Relaxed point defects in CaTiGeO5 (C2/c)

Each is one defect in a periodic cell, named by the atoms that it adds and removes. Nearby atoms may have rearranged, and its site needn't be the most stable one. Unless it was free, the lattice is the bulk crystal's, which may come from another functional.

In in place of one Ca atom (Ca9Ge10InO50Ti10, charge -1), loosely relaxed in HSE06:
80
Lattice="6.2123 4.4406 -6.5213 7.1282 4.4406 6.5455 10.0054 -4.4406 0.0182" pbc="T T T"
O 15.52 0.517 -4.877
Ge 12.168 1.596 -4.883
Ca 8.836 2.881 -4.891
O 4.393 2.564 -3.941
O 11.052 2.569 -3.928
O 12.992 0.525 -3.762
O 9.637 4.901 -3.793
Ti 14.814 -0.016 -3.217
Ti 11.457 4.415 -3.247
O 9.948 -0.525 -2.754
O 6.636 3.917 -2.755
O 13.257 3.907 -2.68
O 8.504 1.835 -2.578
O 11.845 6.271 -2.573
O 15.202 1.748 -2.419
Ca 4.033 1.54 -1.664
Ca 14.118 5.964 -1.65
Ge 10.727 -1.645 -1.639
O 7.406 -0.579 -1.64
O 14.05 -0.618 -1.609
Ca 10.693 1.535 -1.585
Ca 17.41 1.55 -1.586
Ge 7.39 2.804 -1.615
Ge 14.065 2.795 -1.585
Ge 20.737 2.818 -1.608
O 10.699 3.838 -1.625
O 17.408 3.861 -1.581
O 9.606 -2.703 -0.798
O 6.198 1.856 -0.733
O 9.607 6.273 -0.695
O 4.794 -0.431 -0.56
O 12.929 1.831 -0.641
O 16.321 6.288 -0.638
O 11.526 -0.531 -0.539
O 8.161 3.915 -0.49
O 14.855 3.922 -0.487
O 21.536 3.871 -0.449
Ti 6.658 0.017 -0.019
Ti 13.332 -0.026 0.021
Ti 10.008 4.424 0.015
Ti 16.685 4.427 0.043
Ti 13.345 8.855 0.009
O 8.426 0.746 0.383
O 1.825 0.523 0.525
O 15.168 0.48 0.545
O 11.838 4.933 0.525
O 6.934 -1.859 0.56
O 18.505 4.876 0.602
O 13.742 -1.853 0.725
O 10.422 2.607 0.704
O 17.078 2.57 0.721
O 13.768 6.996 0.692
In 9.291 -1.588 1.641
O 5.971 0.554 1.643
Ge 9.286 1.62 1.64
Ca 5.959 2.864 1.617
O 9.282 5.027 1.63
Ge 12.634 6.038 1.638
O 12.602 0.558 1.654
Ge 2.626 1.604 1.655
Ge 15.956 1.589 1.658
Ca 12.597 2.867 1.68
Ca 19.314 2.872 1.672
O 15.955 5.03 1.657
O 8.138 2.603 2.562
O 14.84 2.583 2.588
O 11.63 -1.859 2.736
O 16.737 0.482 2.778
O 13.408 4.919 2.754
O 10.143 0.758 2.912
Ti 11.908 0.02 3.313
Ti 8.566 4.405 3.263
Ti 15.238 4.426 3.282
O 10.413 3.883 3.727
O 13.783 -0.455 3.832
O 18.982 1.829 3.956
O 12.382 1.859 4.027
Ca 14.537 1.552 4.925
Ge 11.199 2.827 4.9
O 7.91 3.812 4.905

Sb in place of one Ge atom (Ca10Ge9O50SbTi10, charge -1), loosely relaxed in r2SCAN:
80
Lattice="6.2123 4.4406 -6.5213 7.1282 4.4406 6.5455 10.0054 -4.4406 0.0182" pbc="T T T"
Ca 8.947 2.914 -5.028
Ge 12.13 1.545 -4.906
O 15.504 0.546 -4.835
O 11.037 2.567 -3.959
O 4.406 2.573 -3.919
O 12.907 0.517 -3.689
O 9.49 4.905 -3.677
Ti 8.125 0.025 -3.264
Ti 11.393 4.457 -3.251
Ti 14.821 -0.03 -3.238
O 9.957 -0.521 -2.748
O 13.265 3.932 -2.744
O 8.516 1.844 -2.587
O 6.605 3.945 -2.62
O 11.811 6.306 -2.614
O 15.191 1.84 -2.54
Ca 10.845 1.488 -1.849
Ge 10.732 -1.636 -1.603
O 14.025 -0.646 -1.599
O 7.323 -0.547 -1.647
Ca 4.004 1.501 -1.555
Ca 17.441 1.534 -1.6
Ge 7.446 2.807 -1.556
Ge 14.031 2.799 -1.625
Ge 20.741 2.856 -1.581
O 10.722 3.775 -1.582
O 17.306 3.837 -1.635
Ca 13.957 5.955 -1.566
O 9.582 -2.59 -0.665
O 12.901 1.791 -0.722
O 16.19 6.197 -0.74
O 9.562 6.351 -0.696
O 6.303 1.805 -0.637
O 11.489 -0.522 -0.462
O 4.692 -0.641 -0.392
O 14.734 3.839 -0.373
O 8.274 3.856 -0.402
O 21.537 3.943 -0.441
Ti 6.59 -0.109 0.029
Ti 13.353 -0.049 0.009
Ti 16.638 4.378 0
Ti 10.173 4.54 0.035
O 11.959 5.405 0.168
O 1.886 0.594 0.424
O 15.188 0.503 0.507
O 7.006 -2.024 0.571
O 18.452 4.851 0.56
O 17.084 2.552 0.704
O 13.776 -1.847 0.768
O 13.883 7.151 0.816
O 8.13 0.155 0.93
Sb 9.49 1.634 1.169
O 10.821 3.231 1.162
Ca 12.957 2.891 1.495
O 5.692 0.569 1.624
O 12.659 0.617 1.646
Ca 6.004 2.842 1.628
O 9.229 5.155 1.641
Ge 12.679 6.132 1.607
Ca 9.252 -1.62 1.745
Ge 2.618 1.613 1.667
Ge 16.001 1.555 1.67
Ca 19.28 2.919 1.713
O 15.959 5.043 1.651
O 8.29 2.602 2.454
O 11.493 -1.845 2.607
O 13.401 4.898 2.641
O 10.14 0.545 2.679
O 14.933 2.56 2.662
O 16.721 0.42 2.8
Ti 11.892 0.043 3.247
Ti 8.611 4.379 3.177
O 13.742 -0.471 3.819
O 10.374 3.988 3.874
O 12.32 1.842 3.997
O 18.976 1.845 3.988
Ca 14.531 1.548 4.901
Ge 11.128 2.773 4.894
O 7.811 3.803 4.897
Ti 7.182 4.445 6.483

Sb in place of one Ge atom (Ca10Ge9O50SbTi10, atomic moments summing to 0.8 μB), loosely relaxed in r2SCAN:
80
Lattice="6.2123 4.4406 -6.5213 7.1282 4.4406 6.5455 10.0054 -4.4406 0.0182" pbc="T T T"
Ge 12.171 1.573 -4.891
Ca 8.887 2.915 -4.935
O 15.484 0.581 -4.837
O 11.075 2.594 -3.952
O 4.366 2.586 -3.925
O 9.659 4.933 -3.806
O 12.916 0.487 -3.712
Ti 11.5 4.462 -3.302
Ti 14.783 -0.003 -3.236
O 9.928 -0.499 -2.72
O 6.622 3.95 -2.71
O 13.32 3.965 -2.709
O 8.521 1.846 -2.578
O 11.822 6.302 -2.574
O 15.194 1.849 -2.548
O 7.259 -0.645 -1.711
Ca 10.784 1.547 -1.704
O 10.736 3.86 -1.66
Ge 10.711 -1.603 -1.588
O 14.066 -0.618 -1.592
Ca 4.044 1.536 -1.581
Ca 17.379 1.54 -1.584
Ge 7.393 2.805 -1.613
Ge 14.08 2.828 -1.597
Ge 20.708 2.831 -1.593
O 17.34 3.852 -1.627
Ca 13.977 5.999 -1.48
O 9.581 -2.593 -0.662
O 6.274 1.793 -0.694
O 12.943 1.825 -0.694
O 9.568 6.286 -0.684
O 16.235 6.258 -0.681
O 11.517 -0.512 -0.46
O 8.206 3.864 -0.45
O 4.782 -0.58 -0.401
O 14.812 3.886 -0.388
O 21.497 3.905 -0.434
Ti 6.663 -0.095 -0.063
Ti 10.009 -4.434 0.019
Ti 13.358 -0.005 0.006
Ti 10.069 4.45 -0.044
Ti 16.685 4.416 0.005
O 8.594 0.199 0.282
O 11.89 5.049 0.431
O 15.219 0.502 0.507
O 1.846 0.552 0.496
O 18.514 4.903 0.532
O 10.582 2.635 0.64
O 7.083 -1.921 0.665
O 13.783 -1.838 0.735
O 17.114 2.578 0.712
O 13.79 7.07 0.764
Sb 9.104 1.665 1.469
Ca 9.3 -1.599 1.65
O 6.093 0.606 1.644
Ge 2.633 1.629 1.642
Ca 12.708 2.921 1.602
O 12.661 0.61 1.663
Ge 15.973 1.614 1.652
Ca 5.94 2.916 1.686
Ca 19.308 2.861 1.669
O 9.306 4.97 1.66
O 15.965 5.049 1.659
Ge 12.632 6.085 1.656
O 11.511 -1.855 2.62
O 14.846 2.599 2.58
O 10.054 0.49 2.676
O 16.722 0.532 2.829
O 13.39 4.941 2.754
O 8.103 2.629 2.872
Ti 11.883 0.027 3.241
Ti 8.579 4.48 3.306
Ti 15.247 4.461 3.257
O 13.728 -0.495 3.799
O 10.421 3.983 3.837
O 12.28 1.849 3.962
O 18.975 1.885 3.995
Ca 14.535 1.519 4.873
Ge 11.16 2.814 4.926
O 7.855 3.887 4.979

Sb in place of one Ge atom (Ca24Ge23O120SbTi24, charge +1), relaxed in r2SCAN:
192
Lattice="0.9159 0 13.0668 9.5474 -8.8813 -6.5152 9.5474 8.8813 -6.5152" pbc="T T T"
O 18.373 0.565 -11.4
O 15.806 0.505 -10.267
Ti 17.649 -0.018 -9.765
O 14.736 -2.591 -9.088
O 13.591 -5.031 -8.139
Ge 13.607 -1.612 -8.148
O 16.928 -0.603 -8.136
Ca 13.602 1.545 -8.142
O 13.611 3.851 -8.146
O 12.478 -2.594 -7.209
O 15.805 1.843 -7.203
O 11.03 -4.938 -7.021
O 14.362 -0.51 -6.991
O 11.042 3.932 -7.012
Ti 12.874 -4.44 -6.512
Ti 16.217 0 -6.503
Ti 12.887 4.451 -6.512
O 14.706 -3.927 -5.988
O 11.402 0.538 -6.037
O 18.063 0.508 -6.011
O 10.075 -1.824 -5.869
O 16.629 -1.85 -5.815
O 13.303 2.607 -5.82
O 9.96 7.024 -5.828
Ca 8.823 -6.061 -4.879
O 12.104 -3.833 -4.882
Sb 8.829 -2.81 -4.881
Ge 15.507 -2.825 -4.866
Ca 12.248 -1.52 -4.91
O 8.826 0.56 -4.886
O 15.499 0.599 -4.873
Ge 12.17 1.633 -4.88
Ca 8.825 2.898 -4.885
Ca 15.504 2.903 -4.883
O 12.163 5.033 -4.879
Ge 8.826 6.054 -4.885
O 11.042 -6.288 -3.931
O 7.574 -1.823 -3.905
O 14.381 -1.844 -3.921
O 11.024 2.59 -3.938
O 7.692 7.023 -3.942
O 6.25 0.537 -3.735
O 12.938 0.518 -3.745
O 9.591 4.943 -3.745
O 9.551 -4.006 -3.636
Ti 4.778 -4.442 -3.259
Ti 11.518 -4.468 -3.218
Ti 14.792 0.007 -3.239
Ti 8.082 0.064 -3.218
Ti 11.435 4.441 -3.247
O 13.324 -4.957 -2.76
O 6.626 -4.941 -2.756
O 9.917 -0.569 -2.786
O 6.611 3.929 -2.761
O 13.288 3.931 -2.759
O 9.949 8.365 -2.756
O 16.631 -0.509 -2.743
O 8.517 -7.044 -2.573
O 5.174 -2.595 -2.562
O 11.856 -2.607 -2.553
O 8.513 1.857 -2.552
O 11.849 6.284 -2.556
O 15.198 1.852 -2.547
Ca 10.711 -7.346 -1.613
Ge 7.393 -6.063 -1.628
O 10.75 -5.043 -1.609
Ca 14.076 -2.889 -1.603
Ge 4.046 -1.612 -1.623
Ge 10.714 -1.634 -1.618
Ge 17.399 -1.621 -1.605
O 7.387 -0.595 -1.614
O 14.059 -0.591 -1.614
Ca 4.048 1.544 -1.629
Ca 10.727 1.536 -1.616
Ca 17.405 1.534 -1.607
Ge 7.372 2.836 -1.606
Ge 14.043 2.813 -1.625
O 10.719 3.838 -1.616
Ca 7.39 5.982 -1.622
Ge 10.718 7.261 -1.614
Ca 7.335 -2.908 -1.52
O 2.917 -2.589 -0.682
O 9.582 -2.604 -0.673
O 16.268 -2.596 -0.661
O 12.918 1.841 -0.679
O 6.249 1.851 -0.672
O 9.589 6.284 -0.673
O 8.162 -4.966 -0.477
O 4.822 -0.509 -0.484
O 11.486 -0.511 -0.494
O 18.168 -0.515 -0.465
O 8.147 3.937 -0.471
O 14.793 3.925 -0.46
Ti 10.004 -4.449 0.019
Ti 6.663 0.009 0.023
Ti 13.337 -0.004 0.014
Ti 10.001 4.438 0.018
O 5.194 -3.915 0.488
O 11.848 -3.931 0.513
O 1.848 0.505 0.498
O 8.512 0.511 0.508
O 15.178 0.506 0.518
O 11.845 4.948 0.509
O 10.415 -6.29 0.709
O 7.078 -1.84 0.716
O 13.752 -1.848 0.703
O 3.741 2.599 0.696
O 10.414 2.591 0.705
O 17.073 2.589 0.712
Ge 9.283 -7.268 1.648
O 9.282 -3.848 1.648
Ge 12.622 -2.821 1.645
Ca 2.61 -1.543 1.643
Ca 9.285 -1.541 1.648
O 12.615 0.6 1.645
Ge 2.619 1.612 1.636
Ge 9.283 1.617 1.649
Ca 12.622 2.903 1.644
O 9.282 5.034 1.648
Ge 12.608 6.058 1.65
Ca 9.285 7.338 1.649
Ca 12.608 -5.978 1.665
Ge 5.946 -2.821 1.655
Ca 15.959 -1.545 1.654
O 5.951 0.599 1.652
Ge 15.948 1.608 1.661
Ca 5.943 2.903 1.653
O 8.151 -6.29 2.588
O 4.814 -1.847 2.595
O 11.489 -1.84 2.582
O 8.152 2.592 2.593
O 14.826 2.598 2.599
O 11.485 7.033 2.598
O 10.052 -8.372 2.793
O 6.717 -3.931 2.788
O 13.374 -3.916 2.81
O 3.388 0.51 2.781
O 10.056 0.511 2.79
O 6.721 4.948 2.79
O 13.41 4.955 2.771
Ti 8.564 -4.448 3.276
Ti 15.229 -4.432 3.292
Ti 5.229 -0.003 3.283
Ti 11.906 0.009 3.274
Ti 8.566 4.438 3.279
O 10.404 -4.967 3.772
O 7.082 -0.511 3.792
O 13.747 -0.509 3.778
O 10.421 3.938 3.766
O 12.31 -7.037 3.984
O 8.986 -2.605 3.969
O 5.65 1.842 3.974
O 12.319 1.851 3.967
O 8.98 6.283 3.97
Ca 11.233 -2.908 4.817
Ge 11.176 -6.062 4.924
O 7.821 -5.044 4.908
Ca 4.495 -2.889 4.9
Ge 7.855 -1.633 4.913
O 4.509 -0.591 4.911
O 11.182 -0.594 4.911
Ca 7.839 1.536 4.911
Ge 4.525 2.814 4.921
Ge 11.196 2.838 4.902
O 7.851 3.837 4.914
Ca 11.181 5.984 4.919
O 3.371 1.853 5.844
O 10.053 1.86 5.847
O 10.053 -7.042 5.871
O 6.717 -2.608 5.853
O 1.937 -0.507 6.039
O 8.652 -0.568 6.081
O 5.281 3.932 6.054
Ti 7.052 -4.471 6.516
Ti 3.775 0.008 6.536
Ti 10.484 0.067 6.513
Ti 7.134 4.441 6.543
Ti 10.468 8.866 6.546
O 9.02 -4.013 6.943
O 5.63 0.516 7.041
O 8.977 4.942 7.043
O 4.186 -1.844 7.217
O 7.543 2.589 7.233
O 6.464 -3.836 8.178
Ca 6.32 -1.524 8.202
O 3.069 0.6 8.17
Ge 6.397 1.631 8.175
O 6.404 5.032 8.175
O 5.264 2.605 9.115
Ti 2.351 0.001 9.801
O 4.206 -0.51 10.288
O 1.641 -0.601 11.433

Sb in place of one Ge atom (Ca10Ge9O50SbTi10, charge +1), loosely relaxed in HSE06:
80
Lattice="6.2123 4.4406 -6.5213 7.1282 4.4406 6.5455 10.0054 -4.4406 0.0182" pbc="T T T"
Ti 6.221 4.442 -6.512
O 15.491 0.557 -4.864
Ge 12.169 1.608 -4.884
Ca 8.839 2.891 -4.889
O 4.363 2.591 -3.925
O 11.056 2.606 -3.949
O 9.64 4.951 -3.784
O 12.94 0.521 -3.734
Ti 8.113 0.012 -3.257
Ti 11.463 4.447 -3.258
Ti 14.775 -0.007 -3.22
O 9.942 -0.517 -2.753
O 6.605 3.936 -2.713
O 13.294 3.941 -2.73
O 8.517 1.846 -2.571
O 15.186 1.84 -2.555
O 11.849 6.284 -2.555
Ca 10.779 1.561 -1.718
Ge 10.71 -1.595 -1.599
O 7.376 -0.582 -1.629
O 14.048 -0.586 -1.597
Ca 17.376 1.548 -1.596
Ca 4.052 1.56 -1.628
Ge 7.397 2.814 -1.616
Ge 14.072 2.826 -1.613
Ge 20.75 2.833 -1.597
O 17.422 3.849 -1.597
O 10.737 3.87 -1.625
Ca 14.012 5.983 -1.505
O 9.609 -2.591 -0.654
O 6.27 1.833 -0.678
O 12.947 1.845 -0.678
O 9.596 6.301 -0.689
O 16.267 6.269 -0.658
O 4.805 -0.513 -0.517
O 11.492 -0.475 -0.498
O 8.209 3.877 -0.469
O 14.846 3.911 -0.464
O 21.512 3.938 -0.473
Ti 6.598 -0.029 -0.028
Ti 13.321 0.014 0.021
Ti 16.684 4.433 0.034
Ti 10.025 4.514 -0.02
O 8.554 0.439 0.434
O 1.831 0.51 0.514
O 11.852 5.003 0.498
O 15.147 0.515 0.569
O 18.511 4.934 0.555
O 7.062 -1.85 0.683
O 13.722 -1.835 0.705
O 10.517 2.624 0.672
O 17.086 2.585 0.714
O 13.751 7.049 0.73
O 6.006 0.596 1.637
Ge 2.615 1.612 1.636
Sb 9.288 1.634 1.643
Ca 12.706 2.915 1.624
O 9.291 4.998 1.65
Ca 9.278 -1.625 1.663
O 12.557 0.601 1.653
Ge 15.956 1.628 1.665
Ca 5.871 2.909 1.659
Ca 19.287 2.896 1.678
O 15.96 5.025 1.659
Ge 12.62 6.075 1.667
O 11.511 -1.85 2.61
O 8.058 2.62 2.614
O 14.839 2.606 2.609
O 16.734 0.539 2.808
O 13.401 4.954 2.773
O 10.021 0.453 2.87
Ti 11.97 -0.027 3.314
Ti 8.545 4.51 3.317
O 13.773 -0.515 3.769
O 10.371 3.876 3.76
O 12.306 1.832 3.981
O 18.968 1.854 4.008
Ca 14.541 1.566 4.921
Ge 11.163 2.8 4.904
O 7.85 3.85 4.92

Sb in place of one Ge atom (Ca10Ge9O50SbTi10, atomic moments summing to 0.8 μB), relaxed in HSE06:
80
Lattice="6.2123 4.4406 -6.5213 7.1282 4.4406 6.5455 10.0054 -4.4406 0.0182" pbc="T T T"
Ge 12.166 1.572 -4.891
Ca 8.877 2.901 -4.925
O 15.48 0.571 -4.838
O 4.375 2.587 -3.925
O 11.082 2.597 -3.95
O 9.669 4.932 -3.817
O 12.925 0.486 -3.731
Ti 11.499 4.463 -3.302
Ti 14.782 -0.004 -3.239
O 9.914 -0.499 -2.702
O 6.607 3.946 -2.701
O 13.306 3.965 -2.697
O 8.511 1.838 -2.573
O 11.814 6.302 -2.576
O 15.181 1.847 -2.548
O 7.262 -0.635 -1.708
Ca 10.787 1.557 -1.702
O 10.742 3.87 -1.653
Ge 10.711 -1.602 -1.588
O 14.068 -0.605 -1.591
Ca 4.051 1.551 -1.583
Ca 17.382 1.552 -1.589
Ge 7.395 2.81 -1.615
Ge 14.077 2.832 -1.599
Ge 20.709 2.834 -1.593
O 17.339 3.865 -1.627
Ca 13.992 6.017 -1.496
O 9.594 -2.593 -0.657
O 6.297 1.795 -0.682
O 12.955 1.828 -0.685
O 9.583 6.284 -0.68
O 16.25 6.264 -0.671
O 11.533 -0.508 -0.485
O 8.218 3.888 -0.488
O 21.511 3.91 -0.456
O 4.798 -0.572 -0.422
O 14.824 3.897 -0.416
Ti 6.67 -0.099 -0.066
Ti 10.012 -4.432 0.016
Ti 13.358 -0.005 0.003
Ti 10.066 4.447 -0.047
Ti 16.684 4.418 0.001
O 8.592 0.185 0.313
O 1.833 0.545 0.521
O 15.204 0.497 0.528
O 11.872 5.04 0.455
O 10.557 2.633 0.646
O 18.498 4.901 0.551
O 7.066 -1.921 0.661
O 13.77 -1.838 0.73
O 17.1 2.58 0.706
O 13.774 7.067 0.753
Sb 9.104 1.662 1.476
O 6.088 0.593 1.646
Ge 2.634 1.626 1.644
Ca 12.692 2.901 1.614
Ca 9.299 -1.611 1.654
O 12.656 0.591 1.664
Ge 15.973 1.611 1.65
Ca 19.303 2.848 1.671
Ca 5.936 2.903 1.687
O 9.302 4.956 1.659
O 15.965 5.034 1.66
Ge 12.631 6.081 1.658
O 11.522 -1.853 2.62
O 14.853 2.596 2.58
O 10.066 0.494 2.656
O 13.403 4.935 2.734
O 16.739 0.527 2.805
O 8.134 2.628 2.88
Ti 11.883 0.026 3.24
Ti 8.587 4.478 3.303
Ti 15.247 4.458 3.251
O 13.717 -0.491 3.818
O 10.416 3.995 3.859
O 12.264 1.845 3.961
O 18.964 1.882 3.994
Ca 14.534 1.529 4.874
Ge 11.161 2.819 4.927
O 7.855 3.907 4.98

Sb in place of one Ge atom (Ca10Ge9O50SbTi10, charge -1), loosely relaxed in HSE06:
80
Lattice="6.2123 4.4406 -6.5213 7.1282 4.4406 6.5455 10.0054 -4.4406 0.0182" pbc="T T T"
Ca 8.933 2.899 -5.013
Ge 12.128 1.542 -4.9
O 15.508 0.537 -4.833
O 11.043 2.562 -3.951
O 4.424 2.581 -3.913
O 12.924 0.507 -3.713
O 9.499 4.905 -3.69
Ti 8.125 0.025 -3.262
Ti 11.395 4.46 -3.261
Ti 14.83 -0.026 -3.241
O 9.945 -0.508 -2.72
O 13.253 3.937 -2.728
O 8.497 1.838 -2.584
O 6.599 3.946 -2.607
O 11.807 6.304 -2.612
O 15.179 1.847 -2.549
Ca 10.829 1.508 -1.827
Ge 10.733 -1.634 -1.606
O 14.035 -0.632 -1.594
O 7.338 -0.544 -1.64
Ca 4.005 1.513 -1.562
Ca 17.45 1.543 -1.599
Ge 7.448 2.814 -1.551
Ge 14.031 2.805 -1.628
Ge 20.739 2.857 -1.588
O 10.724 3.79 -1.588
O 17.309 3.85 -1.632
Ca 13.958 5.962 -1.557
O 9.597 -2.593 -0.663
O 12.912 1.796 -0.717
O 16.204 6.204 -0.729
O 9.577 6.349 -0.694
O 6.323 1.805 -0.626
O 11.503 -0.523 -0.477
O 21.549 3.944 -0.466
O 4.71 -0.626 -0.417
O 14.746 3.845 -0.392
O 8.283 3.872 -0.423
Ti 6.608 -0.11 0.029
Ti 13.352 -0.048 0.006
Ti 16.644 4.376 -0.002
Ti 10.181 4.529 0.029
O 11.955 5.381 0.207
O 1.872 0.581 0.446
O 15.172 0.504 0.527
O 6.988 -2.024 0.57
O 18.438 4.85 0.584
O 17.07 2.552 0.702
O 13.761 -1.849 0.762
O 13.873 7.142 0.803
O 8.118 0.146 0.95
O 10.803 3.208 1.137
Sb 9.473 1.626 1.173
Ca 12.933 2.891 1.509
O 5.692 0.56 1.628
O 12.656 0.608 1.644
Ca 6 2.835 1.628
O 9.239 5.151 1.643
Ge 12.687 6.13 1.617
Ca 9.253 -1.634 1.737
Ge 2.617 1.609 1.666
Ge 15.995 1.556 1.671
Ca 19.284 2.909 1.707
O 15.951 5.025 1.653
O 8.298 2.609 2.441
O 11.502 -1.842 2.605
O 13.408 4.898 2.646
O 10.149 0.544 2.655
O 14.929 2.562 2.656
O 16.732 0.42 2.78
Ti 11.89 0.045 3.24
Ti 8.616 4.385 3.163
O 13.728 -0.469 3.833
O 10.363 3.986 3.878
O 12.301 1.838 3.993
O 18.967 1.848 3.983
Ca 14.526 1.558 4.899
Ge 11.129 2.78 4.896
O 7.816 3.812 4.897
Ti 7.183 4.436 6.474

As in place of one Ge atom (AsCa10Ge9O50Ti10, charge -1), loosely relaxed in r2SCAN:
80
Lattice="6.2123 4.4406 -6.5213 7.1282 4.4406 6.5455 10.0054 -4.4406 0.0182" pbc="T T T"
Ti 16.174 0.023 -6.492
Ge 12.146 1.589 -4.897
Ca 8.858 2.925 -4.913
O 15.445 0.628 -4.847
O 4.359 2.6 -3.944
O 11.055 2.598 -3.944
O 9.646 4.957 -3.78
O 12.886 0.48 -3.736
Ti 11.483 4.452 -3.262
Ti 14.752 0.016 -3.244
O 6.606 3.95 -2.77
O 9.909 -0.482 -2.703
O 13.307 3.991 -2.692
O 8.498 1.844 -2.58
O 11.828 6.337 -2.608
O 15.157 1.863 -2.533
O 7.205 -0.668 -1.755
O 17.238 3.905 -1.68
Ge 10.708 -1.607 -1.597
O 14.062 -0.578 -1.598
Ca 10.687 1.531 -1.588
Ca 17.361 1.577 -1.609
Ge 7.376 2.832 -1.642
Ge 14.048 2.846 -1.578
Ge 20.679 2.838 -1.624
O 10.75 3.846 -1.639
Ca 4.063 1.597 -1.518
Ca 14.001 6.045 -1.497
O 9.548 -2.578 -0.684
O 6.291 1.82 -0.684
O 12.902 1.854 -0.666
O 9.561 6.28 -0.705
O 16.23 6.317 -0.658
O 11.524 -0.536 -0.45
O 8.153 3.958 -0.52
O 14.79 3.92 -0.389
O 21.466 3.904 -0.443
O 4.826 -0.592 -0.343
Ti 6.767 -0.08 -0.02
Ti 13.345 0.022 0.027
Ti 9.997 4.424 0
Ti 16.646 4.458 0.028
O 8.631 0.205 0.193
O 15.22 0.515 0.459
O 1.821 0.551 0.527
O 18.508 4.934 0.49
O 11.85 4.985 0.465
O 7.097 -1.921 0.683
O 10.369 2.573 0.684
O 17.1 2.603 0.699
O 13.748 7.07 0.738
O 13.793 -1.83 0.751
As 8.988 1.671 1.478
Ca 9.301 -1.55 1.571
O 6.109 0.575 1.65
Ge 2.626 1.642 1.649
Ge 15.996 1.579 1.636
Ca 6.028 2.865 1.575
Ca 12.596 2.903 1.645
O 9.329 5.005 1.65
Ge 12.602 6.072 1.64
O 12.689 0.613 1.668
Ca 19.296 2.868 1.667
O 15.967 5.055 1.657
O 10.026 0.534 2.44
O 11.484 -1.839 2.604
O 14.866 2.556 2.581
O 16.786 0.421 2.706
O 13.4 4.938 2.717
O 8.59 2.614 3.109
Ti 11.76 0.059 3.214
Ti 8.663 4.43 3.339
Ti 15.215 4.42 3.279
O 13.644 -0.47 3.832
O 12.193 1.879 3.918
O 10.531 4.161 3.925
O 18.983 1.92 3.984
Ca 14.453 1.508 4.894
Ge 11.167 2.882 4.958
O 7.793 3.973 4.974
